Relaxed surfaces of TaP (I41md)

Miller indices refer to the conventional cell with roughly a = 3.3 Å, c = 11.4 Å. A slab's termination, or an adsorbate's site, needn't be the most stable one. Unless it was free, the lattice is the bulk crystal's, which may come from another functional.

A (110) slab (8 P and 8 Ta atoms), relaxed in RPBE:
16
Lattice="4.7397 0 0 -2.3699 5.7354 0 0 0 23.1945" pbc="T T F"
P 0.104 4.767 7.322
Ta -2.27 5.689 7.695
P 3.509 1.971 8.448
Ta 1.13 2.896 8.729
Ta 2.35 0.017 9.775
P 2.314 4.786 9.9
Ta 3.541 2.844 10.939
P 1.172 1.889 11.031
P -0.013 4.756 12.164
Ta 2.356 5.712 12.256
P 3.499 1.918 13.295
Ta 1.165 2.885 13.419
Ta 2.315 0.028 14.465
P 2.324 4.839 14.746
Ta -1.086 2.822 15.499
P 1.289 1.899 15.872

A (110) slab with CO added as an adsorbate (1 C, 1 O, 16 P and 16 Ta atoms), relaxed in RPBE with the first 20 atoms held:
34
Lattice="2.3699 5.7354 0 -7.1096 5.7354 0 0 0 23.1945" pbc="T T F"
P -4.636 4.767 6.072
P 0.104 4.767 6.072
Ta -7.01 5.689 6.445
Ta -2.27 5.689 6.445
P -1.231 1.971 7.198
P -3.6 7.707 7.198
Ta 1.13 2.896 7.479
Ta -1.239 8.631 7.479
Ta -4.76 5.753 8.525
Ta -0.02 5.753 8.525
P -2.426 4.786 8.65
P -4.796 10.521 8.65
Ta -1.198 2.844 9.689
Ta -3.568 8.58 9.689
P -5.938 7.624 9.781
P -1.198 7.624 9.781
P -4.753 4.756 10.914
P -0.013 4.756 10.914
Ta -2.383 5.712 11.006
Ta 2.356 5.712 11.006
P -3.61 7.65 12.03
P -1.209 1.943 12.113
Ta 1.172 2.878 12.149
Ta -1.207 8.615 12.17
Ta -4.806 5.77 13.2
Ta -0.048 5.77 13.3
P -2.461 4.869 13.438
P -4.746 10.531 13.448
Ta -3.51 8.516 14.248
Ta -1.165 2.926 14.362
P -5.858 7.596 14.563
P -1.126 7.723 14.632
C -0.081 4.856 15.145
O -0.315 4.167 16.127

A (110) slab with CO added as an adsorbate (1 C, 1 O, 16 P and 16 Ta atoms), relaxed in RPBE with the first 20 atoms held:
34
Lattice="2.3699 5.7354 0 -7.1096 5.7354 0 0 0 23.1945" pbc="T T F"
P -4.636 4.767 6.072
P 0.104 4.767 6.072
Ta -7.01 5.689 6.445
Ta -2.27 5.689 6.445
P -1.231 1.971 7.198
P -3.6 7.707 7.198
Ta 1.13 2.896 7.479
Ta -1.239 8.631 7.479
Ta -4.76 5.753 8.525
Ta -0.02 5.753 8.525
P -2.426 4.786 8.65
P -4.796 10.521 8.65
Ta -1.198 2.844 9.689
Ta -3.568 8.58 9.689
P -5.938 7.624 9.781
P -1.198 7.624 9.781
P -4.753 4.756 10.914
P -0.013 4.756 10.914
Ta -2.383 5.712 11.006
Ta 2.356 5.712 11.006
P -3.605 7.662 12.043
P -1.216 1.902 12.078
Ta -3.559 2.881 12.168
Ta 1.163 2.886 12.165
Ta -4.804 5.776 13.203
Ta -0.063 5.753 13.231
P -2.445 4.868 13.46
P -4.782 10.571 13.491
Ta -1.118 2.946 14.337
Ta -3.461 8.552 14.255
P -1.091 7.643 14.629
P -5.82 7.652 14.589
C -0.546 4.018 16.106
O -0.237 4.565 17.084
